Relaxed structures: R-3m Bi4Se3(0001) on Pnma TiSi(001)

3 cells of Bi4Se3(0001) on 2 of TiSi(001), with [1-100] along [010]; the film is strained by +1.4% and −2.0% in the plane and +0.9% along its normal. The learned potential PET-MAD placed the film on the substrate, for up to three pairs of terminations. DFT then relaxed up to 6 Å on each side of the interface, with the rest of the substrate held and the rest of the film rigid, and the same atoms of each slab alone.

The interface (12 Bi, 9 Se, 20 Si and 20 Ti atoms), relaxed in r2SCAN+rVV10:
61
Lattice="-7.2539 0 0 -3.6269 -6.4998 0 0 0 38.4" pbc="T T F"
Si -8.162 -6.284 6.999
Si -4.535 -6.284 6.999
Ti -6.35 -4.592 7.097
Ti -2.723 -4.592 7.097
Si -8.163 -2.946 7.924
Si -4.536 -2.946 7.924
Ti -6.349 -1.117 8.159
Ti -2.722 -1.117 8.159
Ti -8.162 -5.337 9.447
Ti -4.535 -5.337 9.447
Si -6.348 -3.519 9.482
Si -2.721 -3.519 9.482
Ti -8.161 -2.097 10.607
Ti -4.534 -2.097 10.607
Si -6.348 -0.286 10.558
Si -2.721 -0.286 10.558
Ti -6.347 -4.393 11.895
Ti -2.72 -4.393 11.895
Si -8.161 -6.214 11.977
Si -4.534 -6.214 11.977
Si -8.161 -2.964 13.027
Si -4.534 -2.964 13.027
Ti -6.346 -1.142 13.11
Ti -2.72 -1.139 13.124
Ti -8.154 -5.349 14.402
Ti -4.547 -5.348 14.407
Si -6.35 -3.528 14.47
Si -2.722 -3.541 14.487
Ti -8.164 -2.073 15.549
Si -6.347 -0.253 15.519
Ti -4.541 -2.077 15.556
Si -2.727 -0.266 15.561
Ti -6.35 -4.359 16.878
Ti -2.715 -4.349 16.915
Si -4.526 -6.222 17.044
Si -8.168 -6.208 17.051
Si -4.578 -2.975 17.995
Si -8.122 -2.944 17.984
Ti -6.348 -1.24 17.977
Ti -2.74 -1.247 18.079
Bi -6.027 -5.369 19.859
Bi -2.58 -4.008 20.053
Bi -6.284 -1.466 20.793
Bi -3.333 -1.382 21.462
Bi -7.509 -3.897 22.082
Bi -4.125 -5.802 22.235
Se -8.709 -5.893 24.654
Se -5.057 -3.663 24.68
Se -1.416 -1.549 24.668
Bi -6.249 -5.868 26.201
Bi -2.622 -3.701 26.201
Bi -6.249 -1.535 26.201
Se -3.793 -5.864 28.029
Se -7.42 -3.697 28.029
Se -3.793 -1.531 28.029
Bi -8.588 -5.86 29.931
Bi -4.961 -3.693 29.931
Bi -1.335 -1.526 29.931
Se -6.153 -5.859 31.402
Se -2.526 -3.693 31.402
Se -6.153 -1.526 31.402

The strained slab of R-3m Bi4Se3(0001) alone (12 Bi and 9 Se atoms), relaxed in r2SCAN+rVV10:
21
Lattice="-7.2539 0 0 -3.6269 -6.4998 0 0 0 25.6" pbc="T T F"
Bi -6.33 -5.842 7.29
Bi -2.704 -3.676 7.29
Bi -6.33 -1.509 7.29
Bi -3.881 -5.834 9.023
Bi -7.508 -3.667 9.023
Bi -3.881 -1.501 9.023
Se -8.651 -5.848 11.618
Se -5.024 -3.681 11.618
Se -1.398 -1.515 11.618
Bi -6.209 -5.846 13.143
Bi -2.583 -3.679 13.143
Bi -6.209 -1.512 13.143
Se -3.753 -5.842 14.971
Se -7.38 -3.675 14.971
Se -3.753 -1.508 14.971
Bi -8.549 -5.837 16.873
Bi -4.922 -3.671 16.873
Bi -1.295 -1.504 16.873
Se -6.114 -5.837 18.344
Se -2.487 -3.671 18.344
Se -6.114 -1.504 18.344

The interface (12 Bi, 9 Se, 20 Si and 20 Ti atoms), relaxed in r2SCAN+rVV10:
61
Lattice="-7.2539 0 0 -3.6269 -6.4998 0 0 0 38.4" pbc="T T F"
Si -8.162 -6.284 6.947
Si -4.535 -6.284 6.947
Ti -6.35 -4.592 7.045
Ti -2.723 -4.592 7.045
Si -8.163 -2.946 7.872
Si -4.536 -2.946 7.872
Ti -6.349 -1.117 8.107
Ti -2.722 -1.117 8.107
Ti -8.162 -5.337 9.395
Ti -4.535 -5.337 9.395
Si -6.348 -3.519 9.429
Si -2.721 -3.519 9.429
Si -6.348 -0.286 10.506
Si -2.721 -0.286 10.506
Ti -8.161 -2.097 10.554
Ti -4.534 -2.097 10.554
Ti -6.347 -4.393 11.842
Ti -2.72 -4.393 11.842
Si -8.161 -6.214 11.925
Si -4.534 -6.214 11.925
Si -8.161 -2.964 12.975
Si -4.534 -2.964 12.975
Ti -6.347 -1.137 13.073
Ti -2.72 -1.138 13.07
Ti -8.164 -5.348 14.367
Ti -4.534 -5.347 14.367
Si -6.349 -3.534 14.431
Si -2.722 -3.529 14.405
Ti -8.167 -2.065 15.487
Ti -4.533 -2.065 15.488
Si -6.349 -0.256 15.509
Si -2.721 -0.257 15.504
Ti -2.721 -4.349 16.795
Ti -6.348 -4.358 16.862
Si -8.158 -6.227 17.028
Si -4.536 -6.223 17.034
Si -8.168 -2.99 17.902
Si -4.531 -2.987 17.912
Ti -6.347 -1.268 17.994
Ti -2.719 -1.313 17.989
Se -6.392 -4.405 20.289
Se -6.346 -0.036 20.309
Se -2.768 -1.962 20.514
Bi -7.595 -6.388 21.948
Bi -4.057 -4.322 21.865
Bi -7.538 -2.144 21.875
Se -5.056 -6.461 23.671
Se -8.764 -4.216 23.733
Se -5.084 -2.217 23.707
Bi -9.912 -6.458 25.596
Bi -6.285 -4.291 25.596
Bi -2.658 -2.125 25.596
Se -7.456 -6.456 27.104
Se -3.829 -4.29 27.104
Se -7.456 -2.123 27.104
Bi -4.973 -6.46 29.726
Bi -8.6 -4.293 29.726
Bi -4.973 -2.127 29.726
Bi -9.776 -6.459 31.482
Bi -6.149 -4.292 31.482
Bi -2.522 -2.126 31.482

The strained slab of R-3m Bi4Se3(0001) alone (12 Bi and 9 Se atoms), relaxed in r2SCAN+rVV10:
21
Lattice="-7.2539 0 0 -3.6269 -6.4998 0 0 0 25.6" pbc="T T F"
Se -10.009 -6.434 7.256
Se -6.382 -4.268 7.256
Se -2.756 -2.101 7.256
Bi -7.574 -6.433 8.726
Bi -3.947 -4.266 8.726
Bi -7.574 -2.1 8.726
Se -5.118 -6.432 10.63
Se -8.745 -4.265 10.63
Se -5.118 -2.099 10.63
Bi -9.936 -6.432 12.459
Bi -6.309 -4.266 12.459
Bi -2.683 -2.099 12.459
Se -7.481 -6.431 13.966
Se -3.854 -4.264 13.966
Se -7.481 -2.097 13.966
Bi -4.997 -6.434 16.589
Bi -8.624 -4.268 16.589
Bi -4.997 -2.101 16.589
Bi -9.801 -6.433 18.344
Bi -6.174 -4.266 18.344
Bi -2.547 -2.1 18.344
